Relaxed point defects in ZnGa3ON3 (Pmn21)

Each is one defect in a periodic cell, named by the atoms that it adds and removes. Nearby atoms may have rearranged, and its site needn't be the most stable one. Unless it was free, the lattice is the bulk crystal's, which may come from another functional.

O in place of one Zn atom (Ga36N36O13Zn11, charge +1, atomic moments summing to 0.8 μB), loosely relaxed in r2SCAN:
96
Lattice="0 0 -10.3858 9.5665 0 -5.1929 0 -11.0916 0" pbc="T T T"
Ga 9.565 -5.068 -15.572
N 7.974 -7.857 -13.617
N 6.375 -5.109 -13.625
N 7.967 -2.378 -13.644
O 6.365 -10.546 -13.542
Ga 7.971 -5.993 -12.971
Ga 6.375 -3.245 -12.998
Ga 9.563 -3.24 -13.005
Zn 4.777 -0.521 -12.969
Zn 7.993 -0.517 -13.03
Ga 6.37 -8.75 -12.944
N 3.203 -8.746 -11.031
N 6.388 -8.74 -11.032
N 1.589 -5.993 -11.031
N 4.787 -6.012 -11.027
N 7.966 -5.982 -11.023
N 3.202 -3.264 -11.042
N 6.373 -3.244 -11.041
O 1.774 -0.646 -11.043
O 4.813 -0.551 -10.952
O 7.957 -0.576 -10.954
Zn 3.166 -10.609 -10.372
Zn 6.398 -10.594 -10.374
Ga 4.81 -7.86 -10.386
Ga 7.957 -7.825 -10.404
Ga 3.21 -5.075 -10.388
Ga 6.369 -5.08 -10.387
Ga 4.779 -2.359 -10.37
Ga 7.968 -2.374 -10.37
Ga 1.591 -2.349 -10.381
Ga 1.765 -7.754 -10.324
N 1.599 -2.379 -8.454
N 7.977 -2.382 -8.455
O 3.205 -10.549 -8.351
O 6.383 -10.541 -8.356
N 1.593 -7.856 -8.427
N 4.78 -7.866 -8.435
N 7.951 -7.85 -8.427
N -0.001 -5.106 -8.432
N 3.19 -5.111 -8.435
N 6.373 -5.108 -8.431
N 4.788 -2.367 -8.447
O 0.003 -10.54 -8.059
Ga 9.565 -8.745 -8.011
Ga 3.195 -8.752 -7.754
Ga 6.364 -8.746 -7.76
Ga 1.592 -5.994 -7.779
Ga 4.782 -6.016 -7.79
Ga 7.969 -5.996 -7.795
Ga 3.191 -3.245 -7.811
Ga 6.379 -3.246 -7.801
Zn 1.577 -0.518 -7.834
Zn 4.797 -0.522 -7.771
Zn 7.985 -0.533 -7.756
Ga 0.001 -8.74 -7.727
N 0 -3.243 -5.854
N 3.194 -3.246 -5.852
N -0.001 -8.687 -5.792
N 3.179 -8.741 -5.841
N 6.367 -8.746 -5.838
N 1.601 -5.984 -5.832
N 4.781 -6.014 -5.834
N 7.976 -5.994 -5.835
N 6.364 -3.267 -5.847
O 1.611 -0.577 -5.759
O 4.757 -0.552 -5.756
O 7.799 -0.646 -5.84
Zn 0 -10.604 -5.303
Zn 3.173 -10.593 -5.183
Zn 6.408 -10.607 -5.18
Ga 4.756 -7.862 -5.195
Ga 1.61 -7.827 -5.213
Ga 0.001 -5.081 -5.198
Ga 3.196 -5.082 -5.197
Ga 6.351 -5.074 -5.191
Ga 1.595 -2.377 -5.18
Ga 4.781 -2.362 -5.178
Ga 7.963 -2.353 -5.186
Ga 7.801 -7.752 -5.127
N 1.594 -2.384 -3.263
N 4.782 -2.367 -3.254
O 0.001 -10.553 -3.211
O 3.187 -10.541 -3.165
N 1.615 -7.852 -3.234
N 4.786 -7.864 -3.243
N 0.001 -5.113 -3.241
N 3.192 -5.107 -3.24
Ga 3.203 -8.746 -2.567
Ga 1.597 -5.998 -2.603
Ga 4.782 -6.015 -2.597
Ga -0.001 -3.25 -2.611
Ga 3.188 -3.245 -2.611
Zn 1.583 -0.531 -2.576
N 0.008 -8.751 -0.671
N -0.001 -3.247 -0.655
O 0.016 -9.918 -0.247

O in place of one Zn atom (Ga36N36O13Zn11, charge -1, atomic moments summing to 0.8 μB), loosely relaxed in r2SCAN:
96
Lattice="0 0 -10.3858 9.5665 0 -5.1929 0 -11.0916 0" pbc="T T T"
O 9.472 -9.725 -15.486
N 7.96 -2.386 -13.653
N 7.975 -7.853 -13.64
N 6.377 -5.114 -13.632
O 6.362 -10.539 -13.546
O 9.556 -10.603 -12.984
Ga 6.381 -8.733 -12.953
Ga 7.98 -5.998 -12.981
Ga 6.374 -3.252 -13.001
Zn 4.767 -0.517 -12.968
Zn 7.95 -0.543 -13.008
N 3.197 -8.722 -11.032
N 6.384 -8.724 -11.038
N 1.608 -5.954 -11.041
N 4.785 -6 -11.033
N 7.965 -5.971 -11.035
N 3.203 -3.239 -11.044
N 6.366 -3.241 -11.047
O 1.702 -0.602 -11.022
O 7.915 -0.584 -10.922
O 4.787 -0.534 -10.949
Zn 9.561 -10.577 -10.588
Zn 3.12 -10.583 -10.383
Zn 6.376 -10.575 -10.374
Ga 1.684 -7.758 -10.366
Ga 4.795 -7.85 -10.392
Ga 7.97 -7.822 -10.402
Ga 0.01 -5.059 -10.39
Ga 3.208 -5.06 -10.394
Ga 6.369 -5.077 -10.393
Ga 7.965 -2.384 -10.363
Ga 1.592 -2.332 -10.389
Ga 4.782 -2.348 -10.368
N 1.601 -2.377 -8.462
N 7.972 -2.39 -8.456
O 6.37 -10.531 -8.359
O 9.555 -10.549 -8.442
N 4.78 -7.86 -8.438
N 1.599 -7.85 -8.441
N 7.957 -7.847 -8.44
N 0.005 -5.101 -8.439
N 3.194 -5.104 -8.44
N 6.372 -5.104 -8.44
N 4.786 -2.358 -8.446
O 3.197 -10.54 -8.349
Ga 9.55 -8.769 -7.871
Ga 0.006 -8.759 -7.786
Ga 3.186 -8.734 -7.758
Ga 6.372 -8.731 -7.766
Ga 1.597 -5.998 -7.784
Ga 4.784 -6.009 -7.795
Ga 7.972 -5.996 -7.808
Ga 0.001 -3.232 -7.814
Ga 3.19 -3.243 -7.81
Ga 6.379 -3.243 -7.798
Ga 9.565 -3.246 -7.801
Zn 1.602 -0.536 -7.815
Zn 4.795 -0.514 -7.765
Zn 7.996 -0.53 -7.782
N 0.002 -3.235 -5.86
N 3.197 -3.243 -5.855
N 9.565 -3.238 -5.852
O 7.78 -0.669 -5.868
N 3.181 -8.733 -5.839
N 6.38 -8.731 -5.845
N 0 -8.644 -5.826
N 1.606 -5.974 -5.835
N 4.785 -6.014 -5.841
N 7.984 -5.98 -5.85
N 6.358 -3.275 -5.849
O 1.64 -0.582 -5.729
O 4.766 -0.542 -5.749
Zn 3.18 -10.582 -5.17
Zn 6.447 -10.593 -5.194
Ga 4.772 -7.861 -5.2
Ga 1.595 -7.826 -5.199
Ga 7.887 -7.779 -5.176
Ga 0.002 -5.077 -5.206
Ga 3.204 -5.08 -5.201
Ga 6.364 -5.089 -5.198
Ga 1.602 -2.38 -5.165
Ga 4.788 -2.36 -5.177
Ga 7.961 -2.359 -5.194
N 0.003 -5.106 -3.251
N 1.591 -2.378 -3.255
N 4.782 -2.362 -3.256
O 3.183 -10.533 -3.153
N 1.594 -7.852 -3.23
N 4.785 -7.862 -3.247
N 3.198 -5.102 -3.249
Ga 3.191 -8.729 -2.563
Ga 1.6 -5.993 -2.608
Ga 4.785 -6.011 -2.6
Ga 3.187 -3.239 -2.607
Zn 1.551 -0.518 -2.573
N 0.057 -8.626 -0.689

O in place of one Ga atom (Ga35N36O13Zn12, charge +1), loosely relaxed in r2SCAN:
96
Lattice="0 0 -10.3858 9.5665 0 -5.1929 0 -11.0916 0" pbc="T T T"
O 6.357 -10.547 -13.552
N 7.896 -7.788 -13.628
N 6.373 -5.101 -13.639
N 7.958 -2.375 -13.648
Ga 6.376 -8.748 -12.955
Ga 7.987 -5.969 -12.993
Ga 6.372 -3.245 -13.005
Zn 7.96 -0.521 -13.008
N 3.185 -3.247 -11.051
N 3.165 -8.732 -11.033
N 6.363 -8.744 -11.037
N 1.586 -6.014 -11.033
N 4.784 -5.998 -11.038
N 7.978 -5.972 -11.038
N 6.375 -3.233 -11.049
O 1.586 -0.555 -10.976
O 4.772 -0.557 -10.953
O 7.951 -0.535 -10.958
Zn 3.17 -10.587 -10.387
Zn 6.345 -10.588 -10.362
Ga 1.556 -7.869 -10.379
Ga 4.753 -7.843 -10.395
Ga 7.843 -7.763 -10.387
Ga 3.181 -5.094 -10.399
Ga 6.358 -5.067 -10.391
Ga 1.594 -2.373 -10.373
Ga 4.774 -2.38 -10.368
Ga 7.967 -2.371 -10.37
Zn 0.003 -10.576 -10.294
O 9.564 -10.507 -8.458
N 7.986 -7.859 -8.473
N 1.608 -2.376 -8.456
N 4.79 -2.366 -8.452
N 7.974 -2.355 -8.456
O 0 -10.723 -8.37
O 3.207 -10.547 -8.36
N 4.79 -7.861 -8.442
N 1.672 -7.782 -8.437
N 0.001 -5.078 -8.446
N 3.195 -5.101 -8.447
N 6.385 -5.103 -8.442
O 6.383 -10.539 -8.346
Ga 3.194 -8.746 -7.765
Ga 6.383 -8.727 -7.759
Ga 1.583 -5.966 -7.799
Ga 4.785 -6.003 -7.801
Ga 7.979 -5.994 -7.792
Ga 0.001 -3.224 -7.817
Ga 3.197 -3.244 -7.813
Ga 6.383 -3.243 -7.808
Zn 1.606 -0.522 -7.815
Zn 4.789 -0.528 -7.784
Zn 7.98 -0.515 -7.788
O 0.004 -8.671 -7.359
N 0 -8.647 -6.087
N 9.564 -8.766 -5.867
N 0.001 -3.221 -5.859
N 3.193 -3.233 -5.858
N 6.383 -3.243 -5.857
N 3.204 -8.746 -5.846
N 6.397 -8.732 -5.84
N 1.59 -5.971 -5.844
N 4.786 -5.997 -5.847
N 7.98 -6.014 -5.84
O 4.794 -0.557 -5.759
O 7.982 -0.553 -5.781
O 1.616 -0.537 -5.765
Zn 0.002 -10.678 -5.238
Zn 3.22 -10.589 -5.169
Zn 6.396 -10.587 -5.194
Ga 8.01 -7.867 -5.183
Ga 1.724 -7.765 -5.194
Ga 4.814 -7.841 -5.202
Ga 0.001 -5.058 -5.191
Ga 3.211 -5.068 -5.2
Ga 6.388 -5.091 -5.207
Ga 1.603 -2.375 -5.177
Ga 4.793 -2.379 -5.173
Ga 7.976 -2.371 -5.178
N 1.586 -7.858 -3.281
N 3.185 -5.104 -3.25
N 1.591 -2.356 -3.263
N 4.777 -2.367 -3.257
O 3.179 -10.538 -3.155
N 4.782 -7.86 -3.249
N 0.002 -5.094 -3.246
Ga 0.003 -8.725 -2.58
Ga 3.188 -8.726 -2.567
Ga 1.592 -5.995 -2.599
Ga 4.786 -6.003 -2.607
Ga 0 -3.235 -2.613
Ga 3.185 -3.244 -2.616
Zn 1.582 -0.515 -2.598
Zn 4.774 -0.528 -2.593
N 0.001 -3.239 -0.665
Ga 0.001 -5.083 -0.014

O in place of one Ga atom (Ga35N36O13Zn12, charge -1), loosely relaxed in r2SCAN:
96
Lattice="0 0 -10.3858 9.5665 0 -5.1929 0 -11.0916 0" pbc="T T T"
Zn 9.563 -10.55 -15.445
O 9.565 -10.751 -13.556
N 7.818 -7.78 -13.649
N 6.363 -5.093 -13.631
N 7.951 -2.395 -13.649
O 6.341 -10.557 -13.547
Ga 7.983 -6.01 -12.991
Ga 6.367 -3.256 -13
Zn 7.974 -0.527 -13.014
Ga 6.371 -8.744 -12.947
O 9.56 -8.234 -12.499
N 9.557 -8.636 -11.151
N 3.177 -8.739 -11.048
N 6.376 -8.737 -11.027
N 1.591 -6.008 -11.042
N 4.781 -6.004 -11.036
N 7.964 -5.966 -11.035
N 3.189 -3.245 -11.049
N 6.372 -3.237 -11.043
O 1.589 -0.557 -10.985
O 7.947 -0.563 -10.959
O 4.776 -0.555 -10.946
Zn 9.563 -10.554 -10.603
Zn 3.165 -10.583 -10.382
Zn 6.376 -10.583 -10.374
Ga 1.572 -7.871 -10.362
Ga 4.767 -7.858 -10.391
Ga 7.929 -7.791 -10.397
Ga 3.182 -5.1 -10.39
Ga 6.365 -5.083 -10.393
Ga 1.595 -2.369 -10.371
Ga 4.779 -2.378 -10.364
Ga 7.971 -2.375 -10.372
N 7.988 -7.862 -8.457
N 1.757 -7.777 -8.469
N 1.616 -2.391 -8.457
N 7.977 -2.368 -8.453
O 3.225 -10.557 -8.358
O 6.394 -10.547 -8.35
N 4.816 -7.869 -8.439
N 0.003 -5.095 -8.442
N 3.208 -5.09 -8.441
N 6.383 -5.105 -8.439
N 4.796 -2.363 -8.446
Ga 3.199 -8.741 -7.764
Ga 6.396 -8.728 -7.762
Ga 1.59 -6.015 -7.803
Ga 4.784 -6.017 -7.802
Ga 7.979 -6.008 -7.794
Ga 3.202 -3.254 -7.81
Ga 6.385 -3.251 -7.806
Ga 0.002 -3.24 -7.822
Zn 1.592 -0.523 -7.82
Zn 4.8 -0.524 -7.777
Zn 8.011 -0.511 -7.811
N 9.564 -8.755 -5.864
N 0.002 -3.231 -5.86
N 3.198 -3.238 -5.852
N 6.379 -3.244 -5.855
N 3.186 -8.737 -5.841
N 6.387 -8.74 -5.847
N 1.603 -5.966 -5.846
N 4.79 -6.003 -5.844
N 7.979 -6.007 -5.847
O 1.615 -0.562 -5.764
O 4.789 -0.555 -5.751
O 7.974 -0.56 -5.792
Zn 3.187 -10.582 -5.183
Zn 6.4 -10.585 -5.185
Ga 4.795 -7.857 -5.198
Ga 7.996 -7.869 -5.163
Ga 1.631 -7.794 -5.215
Ga 0.002 -5.078 -5.209
Ga 3.204 -5.085 -5.202
Ga 6.388 -5.099 -5.195
Ga 1.599 -2.376 -5.18
Ga 4.789 -2.378 -5.169
Ga 7.976 -2.371 -5.176
O 0 -10.519 -3.297
N 1.582 -7.862 -3.273
N 0.003 -5.103 -3.254
N 1.592 -2.367 -3.26
N 4.773 -2.365 -3.253
O 3.171 -10.548 -3.161
N 4.761 -7.871 -3.247
N 3.187 -5.108 -3.249
Ga 0.003 -8.746 -2.581
Ga 3.174 -8.729 -2.576
Ga 1.594 -6.011 -2.603
Ga 4.787 -6.019 -2.607
Ga 0.002 -3.252 -2.614
Ga 3.185 -3.254 -2.614
Zn 1.557 -0.51 -2.618
Zn 4.766 -0.525 -2.587
N 0.002 -3.244 -0.663
Ga 0.003 -5.096 -0.005

O in place of one Ga atom (Ga35N36O13Zn12, charge -3), loosely relaxed in r2SCAN:
96
Lattice="0 0 -10.3858 9.5665 0 -5.1929 0 -11.0916 0" pbc="T T T"
O 9.557 -10.735 -13.659
N 7.804 -7.763 -13.668
O 6.346 -10.566 -13.559
N 6.337 -5.059 -13.644
N 9.56 -5.086 -13.648
N 7.952 -2.388 -13.625
Ga 6.321 -8.743 -12.991
Ga 7.963 -5.958 -12.997
Ga 6.357 -3.236 -12.99
Zn 4.768 -0.504 -12.958
Zn 8.004 -0.494 -13.017
O 8.781 -8.054 -12.605
N 3.235 -8.756 -11.062
N 6.367 -8.745 -11.085
N 1.595 -5.956 -11.057
N 7.945 -5.928 -11.051
N 4.775 -5.998 -11.044
N 3.195 -3.236 -11.039
N 6.358 -3.235 -11.036
O 7.953 -0.589 -10.964
O 1.635 -0.569 -10.945
O 4.798 -0.553 -10.936
Ga 8.069 -7.88 -10.648
Zn 3.188 -10.568 -10.361
Zn 6.41 -10.555 -10.374
Zn 0.017 -10.475 -10.355
Ga 1.602 -7.863 -10.44
Ga 4.802 -7.861 -10.389
Ga 3.179 -5.101 -10.376
Ga 6.364 -5.095 -10.382
Ga 9.562 -5.104 -10.408
Ga 1.597 -2.371 -10.351
Ga 7.963 -2.393 -10.364
Ga 4.778 -2.367 -10.347
N 1.757 -7.788 -8.585
N 7.895 -7.79 -8.493
N 9.564 -5.088 -8.451
O 3.216 -10.56 -8.351
N 4.817 -7.869 -8.444
N 3.188 -5.083 -8.434
N 6.355 -5.08 -8.434
N 1.606 -2.382 -8.439
N 7.958 -2.382 -8.447
N 4.781 -2.348 -8.431
O 9.564 -10.686 -8.287
O 6.386 -10.544 -8.349
Ga 3.152 -8.702 -7.818
Ga 6.414 -8.696 -7.768
Ga 1.554 -6.105 -7.841
Ga 4.766 -6.024 -7.819
Ga 7.96 -6.02 -7.818
Ga 3.188 -3.259 -7.803
Ga 6.367 -3.251 -7.798
Ga 0.004 -3.249 -7.807
Ga 9.563 -3.249 -7.806
Zn 1.558 -0.486 -7.839
Zn 4.791 -0.501 -7.772
Zn 7.968 -0.538 -7.755
N 3.226 -8.734 -5.887
N 1.588 -6 -5.869
N 4.786 -5.994 -5.859
N 7.975 -5.983 -5.852
N 9.565 -3.225 -5.851
N 6.413 -8.729 -5.838
N 0.006 -3.233 -5.848
N 3.201 -3.247 -5.847
N 6.376 -3.235 -5.844
O 1.634 -0.598 -5.782
O 4.786 -0.556 -5.746
O 7.951 -0.569 -5.75
Zn 0.013 -10.665 -5.253
Zn 3.169 -10.559 -5.207
Zn 6.394 -10.569 -5.192
Ga 4.805 -7.853 -5.234
Ga 8.076 -7.88 -5.238
Ga 1.647 -7.85 -5.2
Ga 3.182 -5.107 -5.222
Ga 6.382 -5.099 -5.205
Ga 1.608 -2.391 -5.169
Ga 4.783 -2.375 -5.162
Ga 7.974 -2.368 -5.152
N 0.078 -8.816 -5.052
N 4.766 -7.843 -3.287
N 3.199 -5.071 -3.267
N 1.6 -2.375 -3.252
O 3.186 -10.538 -3.179
N 1.714 -7.765 -3.219
N 4.77 -2.339 -3.246
Ga 0.007 -8.732 -2.935
Ga 3.202 -8.707 -2.567
Ga 1.607 -5.979 -2.601
Ga 4.776 -6.006 -2.617
Ga 3.192 -3.248 -2.607
Zn 1.603 -0.527 -2.564
N 0.038 -8.723 -0.839
Ga 0.003 -5.091 -0.015

O in place of one Ga atom (Ga35N36O13Zn12, charge -2, atomic moments summing to 0.8 μB), loosely relaxed in r2SCAN:
96
Lattice="0 0 -10.3858 9.5665 0 -5.1929 0 -11.0916 0" pbc="T T T"
N 7.734 -7.742 -13.756
N 6.359 -5.079 -13.627
N 7.954 -2.39 -13.642
O 6.336 -10.556 -13.546
Ga 6.384 -8.714 -12.983
Ga 7.993 -6.064 -13.009
Ga 6.368 -3.255 -13.001
Zn 7.974 -0.516 -13.01
N 3.194 -8.758 -11.072
N 6.375 -8.731 -11.051
N 1.589 -5.985 -11.067
N 4.772 -6.004 -11.047
N 7.959 -5.978 -11.042
N 3.19 -3.241 -11.047
N 6.37 -3.237 -11.042
O 1.592 -0.556 -10.971
O 7.951 -0.575 -10.954
N 9.564 -8.662 -10.933
O 4.777 -0.558 -10.948
Zn 3.167 -10.579 -10.371
Zn 6.381 -10.573 -10.4
Ga 1.594 -7.858 -10.392
Ga 4.765 -7.862 -10.402
Ga 7.921 -7.801 -10.373
Ga 3.176 -5.103 -10.384
Ga 6.362 -5.092 -10.411
Ga 1.595 -2.367 -10.363
Ga 4.78 -2.378 -10.361
Ga 7.971 -2.385 -10.367
Zn -0.001 -10.512 -10.24
N 1.832 -7.744 -8.563
N 4.834 -7.87 -8.456
N 6.377 -5.098 -8.455
N 1.615 -2.388 -8.45
O -0.001 -10.757 -8.364
O 3.229 -10.555 -8.352
O 6.402 -10.558 -8.375
N 7.975 -7.853 -8.434
N 0.003 -5.098 -8.443
N 3.208 -5.077 -8.438
N 4.797 -2.354 -8.444
N 7.976 -2.369 -8.447
Ga 3.184 -8.713 -7.788
Ga 6.39 -8.738 -7.776
Ga 1.58 -6.064 -7.817
Ga 4.779 -6.023 -7.817
Ga 7.972 -5.999 -7.805
Ga 0.003 -3.251 -7.821
Ga 3.202 -3.254 -7.81
Ga 6.381 -3.255 -7.805
Zn 1.592 -0.515 -7.814
Zn 4.804 -0.515 -7.778
Zn 8.008 -0.513 -7.794
O 0.004 -8.254 -7.087
N 6.373 -8.759 -5.88
N 3.189 -8.732 -5.857
N 4.797 -6.003 -5.855
N 7.978 -5.984 -5.873
N 0.001 -3.239 -5.858
N 3.2 -3.238 -5.852
N 6.379 -3.24 -5.853
N 1.609 -5.979 -5.849
O 1.614 -0.575 -5.759
O 4.79 -0.558 -5.753
O 7.976 -0.558 -5.78
Zn -0.001 -10.578 -5.34
Zn 3.184 -10.574 -5.203
Zn 6.401 -10.58 -5.18
Ga 4.801 -7.862 -5.213
Ga 7.973 -7.858 -5.2
Ga 1.645 -7.803 -5.18
Ga 0.001 -5.097 -5.224
Ga 3.207 -5.091 -5.217
Ga 6.392 -5.102 -5.188
Ga 1.6 -2.386 -5.176
Ga 4.789 -2.378 -5.167
Ga 7.976 -2.368 -5.17
N 4.735 -7.872 -3.265
N 0 -5.1 -3.27
N 3.191 -5.1 -3.263
N 1.589 -2.369 -3.255
N 4.771 -2.357 -3.25
O 3.163 -10.558 -3.18
O 0.001 -10.53 -3.243
N 1.592 -7.852 -3.241
Ga 0.001 -8.732 -2.582
Ga 3.177 -8.737 -2.582
Ga 1.597 -5.999 -2.614
Ga 4.789 -6.025 -2.622
Ga 0 -3.259 -2.611
Ga 3.187 -3.256 -2.614
Zn 1.559 -0.514 -2.598
Zn 4.762 -0.516 -2.589
N 0 -8.739 -0.682
N 0.002 -3.239 -0.659
Ga 0.002 -5.101 -0.006

N in place of one Zn atom (Ga36N37O12Zn11, charge +1), loosely relaxed in r2SCAN:
96
Lattice="0 0 -10.3858 9.5665 0 -5.1929 0 -11.0916 0" pbc="T T T"
N 7.968 -2.366 -13.657
N 7.973 -7.85 -13.606
N 6.379 -5.102 -13.636
N 9.565 -5.095 -13.624
O 6.367 -10.539 -13.543
Ga 4.791 -6 -12.98
Ga 7.973 -5.966 -12.965
Ga 6.377 -3.232 -13.005
Zn 4.779 -0.53 -12.971
Zn 7.985 -0.52 -13.025
Ga 6.362 -8.754 -12.934
N 3.195 -3.251 -11.052
N 6.371 -3.241 -11.054
N 3.209 -8.745 -11.026
N 6.385 -8.741 -11.027
N 1.581 -6 -11.034
N 4.781 -6.004 -11.026
N 7.967 -5.972 -11.023
O 1.76 -0.614 -11.046
O 7.949 -0.578 -10.956
O 4.812 -0.548 -10.953
Zn 3.185 -10.615 -10.367
Zn 6.395 -10.597 -10.372
Ga 4.825 -7.843 -10.381
Ga 7.938 -7.805 -10.42
Ga 0.002 -5.053 -10.37
Ga 6.367 -5.066 -10.391
Ga 3.215 -5.047 -10.389
Ga 4.784 -2.364 -10.376
Ga 7.967 -2.386 -10.375
Ga 1.596 -2.339 -10.388
Ga 1.876 -7.689 -10.267
N 1.598 -2.364 -8.465
N 4.786 -2.365 -8.458
N 7.975 -2.39 -8.465
O 9.565 -10.578 -8.425
O 6.374 -10.531 -8.354
N 4.779 -7.858 -8.431
N 7.95 -7.854 -8.425
N 1.594 -7.849 -8.412
N 3.19 -5.103 -8.441
N 6.375 -5.11 -8.438
O 3.201 -10.541 -8.347
O 0.001 -10.515 -8.018
Ga 6.359 -8.743 -7.758
Ga 1.593 -5.966 -7.775
Ga 4.783 -5.999 -7.787
Ga 7.97 -5.99 -7.798
Ga 0.001 -3.221 -7.813
Ga 3.19 -3.23 -7.814
Ga 6.377 -3.242 -7.81
Zn 7.96 -0.55 -7.784
Zn 1.579 -0.52 -7.828
Zn 4.79 -0.531 -7.776
Ga 3.206 -8.754 -7.743
Ga 0.001 -8.716 -7.698
N 6.373 -3.251 -5.861
N 0 -3.24 -5.861
N 3.198 -3.241 -5.862
O 7.806 -0.621 -5.854
N -0.001 -8.681 -5.758
N 3.179 -8.739 -5.836
N 6.356 -8.743 -5.833
N 1.602 -5.97 -5.834
N 4.784 -6.006 -5.834
N 7.986 -5.996 -5.838
O 1.619 -0.577 -5.76
O 4.757 -0.547 -5.759
Zn -0.001 -10.629 -5.347
N 9.563 -10.168 -5.287
Zn 3.174 -10.595 -5.179
Zn 6.386 -10.613 -5.178
Ga 1.625 -7.801 -5.229
Ga 4.738 -7.845 -5.19
Ga 0.001 -5.068 -5.193
Ga 3.201 -5.066 -5.197
Ga 6.348 -5.046 -5.197
Ga 1.602 -2.386 -5.185
Ga 4.786 -2.363 -5.183
Ga 7.971 -2.343 -5.194
Ga 7.686 -7.685 -5.074
N 1.594 -2.388 -3.275
N 4.78 -2.365 -3.266
O 3.193 -10.532 -3.161
N 1.617 -7.854 -3.232
N 4.787 -7.859 -3.238
N -0.001 -5.114 -3.237
N 3.196 -5.11 -3.241
Ga 0.001 -8.767 -3.038
Ga 3.208 -8.745 -2.566
Ga 1.599 -5.989 -2.608
Ga 0.003 -3.24 -2.614
Ga 3.19 -3.241 -2.616
Zn 1.602 -0.55 -2.594
N 0 -3.243 -0.663
N 0.004 -9.128 -0.564

N in place of one Zn atom (Ga36N37O12Zn11, charge -1), loosely relaxed in r2SCAN:
96
Lattice="0 0 -10.3858 9.5665 0 -5.1929 0 -11.0916 0" pbc="T T T"
N 7.872 -7.792 -13.567
N 6.366 -5.09 -13.628
N 9.565 -5.113 -13.625
N 7.962 -2.389 -13.649
O 6.357 -10.535 -13.548
Ga 9.549 -8.769 -13.158
Ga 7.959 -5.969 -12.951
Ga 6.37 -3.238 -12.995
Zn 4.768 -0.518 -12.97
Zn 7.957 -0.54 -13.022
Ga 6.337 -8.744 -12.912
N 3.335 -8.768 -11.064
N 9.562 -8.657 -11.118
N 6.412 -8.748 -11.01
N 1.614 -6.008 -11.044
N 4.798 -5.998 -11.031
N 7.965 -5.972 -11.009
N 3.197 -3.252 -11.044
N 6.375 -3.243 -11.039
O 1.692 -0.602 -11.013
O 4.806 -0.562 -10.951
O 7.937 -0.587 -10.94
Zn 3.15 -10.612 -10.396
Zn 6.392 -10.6 -10.365
Ga 1.876 -7.802 -10.364
Ga 4.856 -7.845 -10.386
Ga 8 -7.841 -10.425
Ga 0.001 -5.119 -10.382
Ga 3.208 -5.072 -10.392
Ga 6.377 -5.075 -10.376
Ga 4.783 -2.371 -10.364
Ga 7.975 -2.38 -10.357
Ga 1.588 -2.342 -10.387
O 9.564 -10.55 -8.464
N 1.643 -7.84 -8.463
N 1.604 -2.391 -8.461
O 6.38 -10.552 -8.35
O 3.211 -10.547 -8.36
N 4.781 -7.854 -8.442
N 7.963 -7.875 -8.438
N 3.195 -5.104 -8.441
N 6.379 -5.111 -8.423
N 9.565 -5.123 -8.433
N 4.789 -2.369 -8.444
N 7.978 -2.384 -8.445
O 0.001 -10.621 -7.916
Ga 3.195 -8.745 -7.755
Ga 6.359 -8.744 -7.781
Ga 1.599 -6.006 -7.79
Ga 4.782 -6.009 -7.79
Ga 7.973 -6.029 -7.796
Ga 9.565 -3.264 -7.795
Ga 0.002 -3.24 -7.815
Ga 3.192 -3.249 -7.808
Ga 6.385 -3.246 -7.796
Zn 1.608 -0.544 -7.831
Zn 4.796 -0.526 -7.768
Zn 8.014 -0.525 -7.76
N 6.233 -8.763 -5.875
N 0.003 -3.242 -5.856
N 3.194 -3.242 -5.852
N 3.142 -8.747 -5.848
N 7.963 -6.053 -5.832
N 1.599 -5.978 -5.841
N 4.774 -5.999 -5.837
N 6.374 -3.261 -5.847
O 4.773 -0.559 -5.751
O 7.885 -0.615 -5.817
O 1.633 -0.585 -5.749
Zn 0 -10.56 -5.424
Zn 3.179 -10.594 -5.181
Zn 6.443 -10.606 -5.203
Ga 1.562 -7.841 -5.239
Ga 4.692 -7.848 -5.205
Ga 0.003 -5.081 -5.197
Ga 3.188 -5.077 -5.199
Ga 6.366 -5.08 -5.193
Ga 1.597 -2.377 -5.166
Ga 4.788 -2.372 -5.173
Ga 7.983 -2.351 -5.187
Ga 7.633 -7.81 -5.082
N 9.15 -9.078 -4.987
N 1.609 -7.861 -3.266
N 4.772 -7.851 -3.256
N 1.585 -2.382 -3.253
N 4.775 -2.361 -3.253
O 3.181 -10.547 -3.167
N 3.19 -5.101 -3.247
Ga 0.007 -8.765 -2.699
Ga 3.198 -8.74 -2.586
Ga 1.601 -6.014 -2.616
Ga 4.783 -6.004 -2.601
Ga 3.182 -3.241 -2.607
Zn 1.55 -0.522 -2.572
N 0.362 -8.779 -0.73
N 0.001 -3.278 -0.653
